Relaxed crystal structures

CuAu2O4 (P21/c), relaxed in r2SCAN+U:
{"group": "P2_1/c", "cell": {"a": 3.64, "b": 9.023, "c": 5.397, "beta": 101.7}, "sites": [["Cu", "2a", 0, 0, 0], ["Au", "4e", 0.7064, 0.1374, 0.4484], ["O", "4e", 0.4649, 0.958, 0.255], ["O", "4e", 0.943, 0.1931, 0.1569]]}

Ag2CuO4 (P21/c), relaxed in HSE06:
{"group": "P2_1/c", "cell": {"a": 3.602, "b": 8.921, "c": 5.416, "beta": 103.52}, "sites": [["Cu", "2a", 0, 0, 0], ["Ag", "4e", 0.6987, 0.1396, 0.4484], ["O", "4e", 0.4664, 0.9569, 0.261], ["O", "4e", 0.9382, 0.1906, 0.1618]]}

Ag2CuO4 (P-1), relaxed in r2SCAN+U:
{"group": "P-1", "cell": {"a": 4.107, "b": 5.989, "c": 5.203, "alpha": 85.68, "beta": 89.74, "gamma": 131.06}, "sites": [["Ag", "1a", 0, 0, 0], ["Ag", "1c", 0, 0.5, 0], ["Cu", "1h", 0.5, 0.5, 0.5], ["O", "2i", 0.0866, 0.2742, 0.2486], ["O", "2i", 0.9978, 0.7305, 0.2587]]}

Ag2CuO4 (P-1), relaxed in r2SCAN+U:
{"group": "P-1", "cell": {"a": 3.481, "b": 5.084, "c": 5.293, "alpha": 97.4, "beta": 87.27, "gamma": 94.89}, "sites": [["Ag", "1a", 0, 0, 0], ["Ag", "1g", 0, -0.5, 0.5], ["Cu", "1e", 0.5, 0.5, 0], ["O", "2i", 0.33, 0.2782, 0.237], ["O", "2i", 0.18, 0.2962, 0.776]]}
